Relaxed structures: amorphous Sb34Ge28Se38

A learned potential made each cell by melting and quenching, and DFT then relaxed it at 0 K.

A cell of the glass, with its volume free (28 Ge, 34 Sb and 38 Se atoms), relaxed in r2SCAN+rVV10:
100
Lattice="14.2126 0 0 0 14.2126 0 0 0 14.2126" pbc="T T T"
Ge 5.856 1.17 0.156
Sb 4.989 9.427 0.181
Ge 2.183 9.701 0.249
Se 1.748 12.194 0.216
Se 3.542 1.605 0.299
Ge 14.067 8.134 0.393
Ge 5.452 4.641 0.498
Ge 10.178 11.222 0.837
Ge 13.52 13.003 0.804
Se 11.544 5.049 0.954
Se 7.389 6.232 1.039
Se 1.914 6.715 1.015
Se 9.597 13.479 1.106
Ge 5.843 11.818 1.182
Ge 10.592 7.328 1.696
Sb 1.251 4.298 1.838
Se 0.774 1.255 2.224
Ge 6.787 1.131 2.46
Sb 4.692 7.602 2.47
Sb 3.408 12.421 2.473
Se 8.537 2.766 2.555
Se 12.978 7.63 2.567
Se 10.002 10.125 2.969
Sb 7.746 12.837 3.013
Sb 12.569 1.428 3.312
Sb 12.599 10.174 3.302
Sb 1.647 10.336 3.524
Ge 7.485 6.097 3.572
Ge 2.463 0.389 3.693
Se 6.829 8.596 3.736
Sb 13.077 4.22 3.929
Sb 4.692 1.969 4.039
Se 9.885 6.6 3.967
Sb 2.898 4.585 4.202
Se 2.879 8.188 4.302
Se 5.257 12.422 4.803
Ge 8.921 2.711 4.946
Se 12.239 12.449 5.344
Sb 9.567 0.166 5.397
Se 0.87 3.756 5.641
Ge 13.399 0.374 5.669
Se 12.461 8.96 5.675
Se 6.752 3.207 5.864
Sb 10.661 4.575 5.892
Ge 1.601 13.929 5.935
Ge 5.375 0.284 6.046
Sb 1.609 11.309 6.323
Se 8.589 10.707 6.355
Sb 6.921 8.623 6.54
Ge 7.327 5.492 6.596
Se 4.943 6.203 6.613
Sb 4.347 10.044 6.709
Ge 13.195 10.855 6.903
Ge 7.661 0.144 7.227
Ge 11.521 0.808 7.195
Ge 3.367 0.575 7.473
Sb 10.116 7.581 8.109
Ge 7.679 12.057 8.069
Se 10.961 2.881 8.16
Sb 2.939 3.068 8.229
Se 2.915 8.389 8.295
Ge 5.377 11.524 8.631
Sb 12.949 7.46 8.811
Se 7.076 4.832 9.022
Ge 4.949 6.498 9.146
Se 12.005 13.636 9.069
Sb 8.44 1.804 9.228
Se 0.911 1.797 9.323
Ge 4.243 13.529 9.367
Se 6.73 8.306 9.58
Sb 12.899 10.253 9.587
Sb 9.564 5.392 9.886
Se 1.897 5.538 10.093
Sb 10.168 9.618 10.129
Se 1.655 11.668 10.101
Sb 13.972 4.076 10.228
Se 5.984 0.845 10.263
Ge 2.963 9.646 10.341
Sb 8.473 11.855 10.588
Sb 4.498 3.018 10.717
Sb 10.173 14.199 10.828
Sb 5.526 10.226 10.941
Se 12.215 6.424 11.238
Sb 3.398 12.856 11.756
Sb 2.399 1.401 12.04
Se 1.716 8.515 12.12
Se 11.11 2.877 12.161
Sb 8.297 6.419 12.197
Ge 2.341 5.929 12.626
Se 4.747 6.089 12.764
Sb 10.365 8.344 12.779
Se 13.357 14.202 12.866
Se 6.716 2.972 13.05
Sb 0.43 3.697 13.072
Se 6.129 13.195 13.398
Ge 13.186 5.945 13.52
Se 8.575 10.061 13.739
Sb 9.384 4.139 13.774
Ge 12.546 2.007 14.001
Se 12.365 10.816 14.194

A cell of the glass, with its volume free (28 Ge, 34 Sb and 38 Se atoms), relaxed in r2SCAN+rVV10:
100
Lattice="14.2792 0 0 0 14.2792 0 0 0 14.2792" pbc="T T T"
Sb 1.586 10.54 0.229
Se 13.746 8.984 0.269
Se 10.372 6.096 0.506
Ge 6.588 12.76 0.488
Se 5.029 10.977 0.559
Se 0.735 5.06 0.811
Se 8.79 11.859 0.907
Se 6.754 4.992 1.036
Sb 11.229 0.152 1.157
Se 13.493 13.066 1.35
Sb 12.901 2.484 1.482
Sb 4.141 7.38 1.673
Ge 0.231 7.259 1.761
Se 6.316 0.056 2.267
Se 3.449 2.551 2.275
Sb 6.135 9.458 2.403
Sb 11.567 9.86 2.479
Ge 3.492 0.001 2.583
Sb 8.468 4.358 2.887
Sb 1.788 10.844 3.121
Sb 12.212 7.112 3.151
Sb 2.114 8.047 3.544
Se 0.895 0.604 3.622
Se 9.423 0.063 3.896
Se 8.458 6.792 3.868
Sb 7.487 12.561 3.878
Se 6.408 3.401 4.143
Se 9.468 10.007 4.131
Ge 2.194 2.535 4.238
Sb 13.343 11.262 4.332
Se 4.932 10.558 4.532
Se 0.698 4.288 4.755
Sb 6.089 6.622 5.042
Se 3.927 13.949 5.232
Ge 10.882 13.058 5.389
Sb 13.712 7.261 5.656
Se 12.203 0.837 5.841
Sb 11.643 5.248 5.785
Sb 0.12 13.831 5.923
Ge 3.511 1.82 6.191
Ge 5.837 9.064 6.21
Sb 7.875 3.192 6.314
Ge 10.19 9.303 6.295
Ge 12.642 9.569 6.345
Sb 6.556 13.925 6.253
Se 1.884 10.05 6.467
Se 3.131 6.266 6.635
Ge 9.788 6.896 6.856
Ge 7.567 5.752 7.131
Ge 0.866 3.916 7.181
Ge 3.584 8.538 7.193
Se 9.082 13.141 7.272
Se 1.467 1.573 7.592
Se 5.261 12.204 7.797
Sb 5.599 2.322 7.878
Ge 8.997 10.805 7.905
Se 12.842 4.203 8.045
Ge 6.585 10.241 8.308
Se 12.713 12.509 8.472
Ge 2.053 5.608 8.72
Ge 13.38 10.177 8.66
Se 9.652 3.336 8.857
Ge 13.535 6.511 8.868
Sb 1.67 10.905 9.002
Sb 10.834 7.248 9.302
Sb 6.498 6.628 9.453
Se 3.055 8.674 9.592
Sb 4.597 4.492 9.754
Sb 8.221 1.49 10.015
Sb 10.261 11.605 10.129
Se 3.691 0.62 10.214
Ge 10.021 5.053 10.533
Ge 5.481 9.46 10.632
Sb 5.744 13.283 10.608
Sb 13.577 13.518 10.948
Sb 12.129 9.531 10.983
Se 12.243 2.181 11.096
Ge 6.489 3.191 11.3
Se 8.074 10.746 11.427
Se 4.183 11.457 11.441
Ge 7.794 5.266 11.461
Sb 13.784 6.355 11.623
Se 14.22 11.167 11.779
Ge 10.153 1.246 11.897
Se 1.229 2.8 11.863
Ge 11.984 4.428 11.877
Ge 3.232 1.532 12.389
Sb 4.19 5.523 12.652
Sb 11.238 13.229 12.689
Ge 1.568 5.029 12.756
Se 6.521 0.033 13.018
Sb 9.287 9.914 13.53
Sb 5.128 2.946 13.61
Sb 14.244 0.591 13.833
Se 9.318 2.51 13.807
Ge 8.18 6.116 13.768
Se 3.068 8.48 13.849
Se 7.255 8.323 13.942
Se 2.527 14.106 13.925
Ge 11.266 3.902 14.131

A cell of the glass, with its volume free (28 Ge, 34 Sb and 38 Se atoms), relaxed in r2SCAN+rVV10:
100
Lattice="14.1887 0 0 0 14.1887 0 0 0 14.1887" pbc="T T T"
Ge 13.916 3.041 0.008
Ge 5.507 1.6 0.195
Sb 11.113 2.248 0.402
Se 1.131 4.952 0.627
Ge 12.733 7.286 0.683
Ge 2.723 9.461 0.735
Se 7.944 10.762 0.709
Sb 13.189 12.05 1.21
Sb 5.718 3.965 1.389
Se 6.141 7.277 1.364
Sb 8.853 0.877 1.676
Se 11.281 8.873 1.728
Ge 12.635 0.434 1.817
Se 0.502 1.63 1.905
Se 5.235 14.091 1.893
Ge 6.395 9.531 2.012
Se 4.363 10.703 2.059
Sb 9.509 5.456 2.238
Ge 13.616 5.541 2.214
Ge 11.704 3.915 2.477
Se 1.208 9 2.569
Se 3.557 3.284 2.914
Sb 7.872 3.18 3.182
Sb 2.847 7.088 3.276
Sb 9.93 12.493 3.458
Ge 4.116 1.078 3.583
Se 11.657 0.172 4.045
Ge 11.634 8.345 4.058
Se 7.483 9.778 4.136
Ge 6.366 12.22 4.403
Se 2.201 0.009 4.495
Sb 0.736 5.597 4.545
Se 9.757 6.911 4.451
Se 6.572 6.037 4.777
Ge 1.391 2.43 4.98
Se 11.413 10.592 4.962
Sb 11.774 3.946 5.192
Se 8.415 13.288 5.32
Se 5.674 1.203 5.439
Sb 3.035 10.954 5.394
Ge 3.756 8.316 5.509
Ge 6.234 8.253 5.67
Ge 4.759 3.641 5.77
Sb 13.758 7.908 5.751
Sb 9.296 2.863 6.157
Sb 13.373 2.02 6.622
Ge 7.893 5.1 6.579
Se 5.229 11.69 6.59
Ge 3.744 0.288 6.985
Se 2.848 2.715 7.087
Se 3.075 6.589 7.109
Ge 10.919 10.014 7.434
Se 1.401 11.167 7.413
Sb 12.375 6.141 7.595
Se 8.632 10.838 7.673
Sb 9.278 7.026 7.765
Sb 12.319 12.364 7.943
Se 6.232 3.969 7.972
Se 10.746 0.225 8.241
Sb 7.065 8.805 8.205
Sb 0.219 4.204 8.344
Sb 10.573 3.452 8.93
Sb 4.916 6.095 8.894
Se 5.357 0.569 9.248
Se 1.557 0.299 9.394
Ge 2.291 12.206 9.397
Sb 0.962 8.359 9.613
Sb 12.328 7.88 9.914
Sb 4.941 12.079 9.852
Se 9.421 5.633 9.958
Ge 3.46 1.553 10.346
Sb 2.911 4.342 10.389
Se 4.002 9.256 10.448
Sb 9.367 14.073 10.435
Se 8.901 2.418 10.608
Ge 13 3.357 10.558
Sb 12.614 11.735 10.738
Ge 1.039 10.69 10.967
Se 8.271 10.879 11.184
Ge 12.939 5.735 11.427
Ge 6.69 4.723 11.531
Se 7.047 7.268 11.606
Sb 11.885 0.058 11.925
Se 0.79 2.451 12.074
Sb 1.196 6.829 12.072
Sb 10.628 10.11 12.233
Ge 5.204 8.584 12.372
Se 4.383 4.396 12.557
Sb 4.491 12.521 12.674
Ge 6.594 10.671 12.922
Sb 3.273 1.038 12.977
Ge 2.15 11.178 13.17
Se 11.474 5.888 13.358
Se 13.994 8.671 13.379
Se 7.6 0.782 13.559
Se 8 4.505 13.68
Sb 10.753 12.47 13.91
Ge 8.298 6.961 13.978
Sb 3.694 7.073 14.034
Se 0.976 13.068 14.035

A cell of the glass, with its volume free (28 Ge, 34 Sb and 38 Se atoms), relaxed in r2SCAN+rVV10:
100
Lattice="14.1969 0 0 0 14.1969 0 0 0 14.1969" pbc="T T T"
Se 13.224 5.867 0.243
Sb 9.929 3.71 0.276
Sb 1.804 6.85 0.544
Se 11.182 9.676 0.661
Ge 2.2 4.125 0.837
Se 11.753 0.028 1.018
Sb 9.643 6.449 1.053
Ge 13.192 10.789 1.335
Se 4.422 3.515 1.586
Ge 12.23 4.094 1.593
Sb 7.224 9.333 1.887
Sb 6.359 12.124 1.892
Sb 13.707 1.933 2.049
Sb 2.981 10.97 2.169
Sb 1.631 13.581 2.27
Sb 8.325 3.093 2.615
Sb 7.245 5.866 2.573
Sb 8.598 13.851 2.609
Sb 0.671 9.285 2.731
Ge 9.813 9.695 2.658
Ge 12.391 12.634 2.744
Se 1.182 3.9 3.062
Sb 3.975 0.69 3.384
Ge 10.192 11.938 3.603
Se 11.933 5.026 3.765
Sb 2.782 6.592 3.762
Ge 10.321 3.379 4.404
Sb 10.857 7.888 4.448
Ge 6.114 12.279 4.582
Se 11.363 1.27 4.73
Sb 14.158 13.224 4.678
Se 4.24 8.551 4.85
Se 7.532 14.168 5.042
Sb 2.343 2.269 5.148
Sb 3.542 12.564 5.088
Se 0.623 6.647 5.194
Sb 8.28 6.723 5.163
Sb 7.354 10.08 5.34
Ge 3.533 4.653 5.425
Sb 0.12 10.4 5.39
Se 5.854 4.384 5.642
Sb 9.622 11.72 6.212
Ge 2.705 9.68 6.348
Ge 9.386 4.509 6.391
Se 10.741 9.313 6.745
Ge 1.66 7.568 7.13
Se 4.277 1.641 7.176
Se 8.269 2.56 7.225
Sb 11.614 1.625 7.448
Se 14.163 2.408 7.466
Ge 5.648 5.921 7.616
Se 3.079 5.567 7.678
Se 6.651 9.806 7.815
Sb 3.418 13.543 7.802
Sb 12.333 13.004 7.87
Se 10.723 5.562 8.103
Sb 8.669 7.945 8.291
Ge 0.754 13.461 8.503
Ge 13.49 9.941 8.624
Se 0.001 7.572 8.778
Sb 3.892 10.415 8.775
Se 7.973 13.251 9.035
Se 5.693 4.092 9.443
Ge 8.11 3.324 9.515
Se 1.318 11.219 9.576
Ge 13.856 2.547 9.815
Ge 3.6 2.569 9.903
Se 9.638 9.947 9.856
Se 4.285 7.981 9.978
Ge 7.548 1 10.339
Se 11.629 2.16 10.42
Se 0.961 0.569 10.599
Ge 10.162 5 10.616
Se 5.111 0.578 10.721
Se 0.435 4.553 10.737
Sb 7.491 11.357 10.82
Sb 11.241 12.817 10.808
Se 8.039 6.676 10.896
Se 11.939 6.868 10.922
Ge 12.572 10.456 11.049
Ge 5.453 5.557 11.623
Ge 10.879 8.762 11.78
Se 4.044 10.778 12.146
Se 3.461 3.787 12.232
Ge 3.453 8.456 12.16
Se 1.184 7.832 12.333
Se 8.536 0.829 12.528
Ge 12.99 4.051 12.61
Sb 13.148 14.082 12.689
Se 7.016 4.065 12.92
Ge 8.923 7.702 12.938
Sb 8.967 12.471 13.022
Sb 14.147 11.394 13.106
Sb 5.511 0.128 13.314
Se 7.35 9.423 13.43
Ge 5.141 2.817 13.615
Se 2.897 13.981 13.597
Sb 0.727 2.35 13.683
Ge 2.555 11.602 13.778
Se 4.41 7.342 14.016

A cell of the glass, with its volume free (28 Ge, 34 Sb and 38 Se atoms), relaxed in r2SCAN+rVV10:
100
Lattice="14.1984 0 0 0 14.1984 0 0 0 14.1984" pbc="T T T"
Sb 3.989 1.047 0.001
Sb 10.039 1.243 0.513
Ge 5.189 10.228 0.87
Se 10.435 12.997 1.099
Ge 2.575 3.598 1.448
Se 12.061 5.62 1.444
Sb 5.172 5.519 1.592
Se 2.71 10.883 1.61
Sb 9.599 9.691 1.689
Ge 7.668 1.704 1.75
Se 0.601 1.973 1.808
Ge 7.869 5.806 1.817
Ge 6.673 13.594 2.07
Se 4.749 7.926 2.459
Sb 2.143 8.267 2.523
Ge 8.623 12.111 2.46
Ge 2.306 0.065 2.633
Se 13.483 12.798 2.925
Se 13.349 8.821 3.015
Se 4.21 1.687 3.144
Se 11.164 1.92 3.12
Ge 7.869 3.666 3.307
Sb 8.143 7.982 3.476
Sb 2.059 5.248 3.644
Ge 12.276 6.724 3.558
Ge 13.467 2.408 3.754
Ge 5.694 4.613 4.118
Se 5.858 10.593 4.1
Sb 5.03 13.109 4.112
Sb 11.449 10.191 4.363
Sb 10.227 3.933 4.546
Sb 1.001 11.434 4.482
Ge 13.591 0.137 4.767
Se 9.238 12.319 4.797
Sb 13.799 4.837 5.012
Sb 3.519 3.213 5.174
Sb 10.342 7.562 5.26
Se 1.738 13.918 5.257
Sb 2.832 8.201 5.536
Se 6.199 6.467 5.606
Ge 7.709 10.501 5.713
Ge 6.8 0.101 5.902
Se 3.289 10.75 6.374
Se 0.42 8.11 6.542
Se 12.251 13.491 6.525
Sb 9.716 1.957 6.59
Sb 13.195 11.032 6.59
Se 4.923 1.271 7.185
Ge 1.192 3.713 7.179
Sb 4.372 5.547 7.229
Se 6.401 12.146 7.281
Se 8.224 3.933 7.437
Se 14.045 1.822 7.73
Ge 5.923 3.37 7.878
Se 10.111 11.431 8.177
Ge 11.81 2.559 8.356
Sb 6.124 8.837 8.371
Sb 1.847 11.344 8.456
Se 11.91 8.253 8.756
Se 11.789 4.9 8.86
Sb 1.671 8.396 8.907
Ge 8.103 12.437 8.931
Se 8.343 0.588 9.005
Se 5.197 6.66 9.419
Sb 1.5 5.153 9.495
Se 8.354 8.049 9.533
Ge 10.167 9.572 9.667
Se 3.756 11.908 10.207
Sb 5.905 0.586 10.265
Se 5.7 3.192 10.27
Ge 13.644 8.598 10.378
Ge 5.44 10.205 10.601
Sb 13.606 13.183 10.585
Ge 11.306 1.869 10.68
Ge 13.347 4.86 10.721
Se 7.394 11.62 11.049
Sb 9.032 3.153 11.235
Se 11.185 13.788 11.343
Ge 13.093 10.689 11.541
Sb 2.825 1.145 11.564
Sb 3.074 4.087 11.728
Se 13.161 2.778 11.893
Se 2.683 8.237 11.873
Se 10.727 10.248 11.895
Sb 9.882 6.42 12.185
Ge 13.512 6.916 12.179
Sb 7.808 0.819 12.492
Se 5.764 6.74 12.739
Ge 4.808 8.991 12.769
Sb 0.717 14.002 13.036
Sb 2.144 11.397 13.233
Se 9.883 4.188 13.481
Se 1.326 4.685 13.666
Ge 1.303 7.267 13.709
Ge 7.885 7.103 13.763
Se 13.89 10.434 13.766
Sb 6.288 2.799 13.903
Sb 5.607 12.912 13.889
Sb 11.715 7.698 14.013
Se 7.835 9.519 13.96

A cell of the glass, with its volume free (28 Ge, 34 Sb and 38 Se atoms), relaxed in r2SCAN+rVV10:
100
Lattice="14.2834 0 0 0 14.2834 0 0 0 14.2834" pbc="T T T"
Se 1.472 1.786 0.072
Se 6.987 8.539 0.155
Sb 7.129 4.354 0.375
Se 7.041 1.737 0.572
Ge 13.558 1.352 0.879
Se 7.466 12.171 0.955
Ge 8.762 10.021 1.196
Ge 5.048 9.225 1.323
Sb 13.119 9.172 1.442
Se 1.284 10.478 1.404
Se 3.672 13.058 1.398
Se 13.576 13.352 1.569
Sb 3.613 5.39 2.02
Ge 5.467 11.599 2.08
Sb 10.843 6.643 2.156
Sb 5.056 1.649 2.325
Ge 10.784 3.918 2.338
Sb 8.141 6.803 3.145
Se 4.439 7.722 3.064
Se 12.056 10.955 3.109
Sb 12.933 2.529 3.211
Se 5.587 4.128 3.226
Sb 0.464 7.443 3.191
Sb 11.188 0.208 3.538
Sb 7.137 0.029 3.553
Sb 8.569 3.052 3.711
Sb 8.443 9.506 4.009
Se 2.06 2.297 4.152
Se 5.687 12.231 4.361
Sb 12.277 6.978 4.611
Sb 0.927 12.92 4.634
Ge 11.057 9.481 4.711
Ge 1.207 8.776 5.388
Ge 12.707 13.516 5.534
Sb 7.969 5.171 5.558
Sb 9.678 1.382 5.703
Se 3.493 9.111 6.022
Se 0.211 10.85 6.015
Ge 3.086 1.499 6.175
Se 5.443 1.649 6.231
Se 3.54 5.361 6.235
Se 11.722 3.04 6.285
Ge 7.139 8.254 6.281
Sb 1.559 3.641 6.412
Ge 11.497 11.368 6.395
Se 2.361 13.617 6.75
Se 9.297 12.387 6.881
Sb 10.399 5.835 6.977
Se 14.28 7.698 7.195
Sb 13.141 1.13 7.439
Se 9.347 8.24 7.434
Se 6.468 10.516 7.414
Sb 5.541 3.301 8.326
Ge 3.875 6.373 8.417
Ge 3.154 8.695 8.36
Sb 8.303 2.527 8.624
Se 6.352 6.672 8.667
Se 11.886 10.489 8.678
Sb 6.201 13.822 8.684
Ge 8.467 11.091 8.761
Sb 10.785 0.392 8.989
Sb 0.685 9.515 8.998
Ge 5.047 9.935 9.283
Sb 14.097 5.176 9.522
Sb 9.548 5.011 9.574
Se 0.12 12.981 9.594
Sb 3.964 12.311 9.717
Se 1.86 2.011 9.866
Ge 12.052 12.542 9.87
Ge 9.056 9.189 10.339
Se 7.843 12.76 10.434
Se 3.81 5.245 10.53
Ge 10.865 7.382 10.489
Sb 5.252 1.459 10.59
Ge 11.884 4.058 10.569
Sb 6.476 8.207 10.842
Sb 13.679 7.674 10.86
Ge 0.262 0.634 11.002
Ge 12.182 1.64 10.983
Sb 7.967 1.94 11.442
Sb 1.659 4.111 11.456
Se 7.449 4.428 12.02
Se 2.79 10.533 12.231
Sb 5.196 11.717 12.233
Ge 11.288 12.003 12.183
Se 9.398 10.559 12.407
Ge 11.633 4.928 12.874
Se 10.557 7.044 12.941
Se 13.295 10.841 12.877
Ge 1.713 14.161 12.894
Ge 11.761 1.318 13.411
Sb 4.386 14.261 13.354
Ge 14.13 7.364 13.629
Se 10.37 13.656 13.656
Se 2.274 7.07 13.774
Se 4.747 5.057 14.007
Se 13.703 4.969 14.053
Ge 0.536 12.276 14.122
Se 10.329 3.213 14.193
Ge 2.948 9.292 14.236
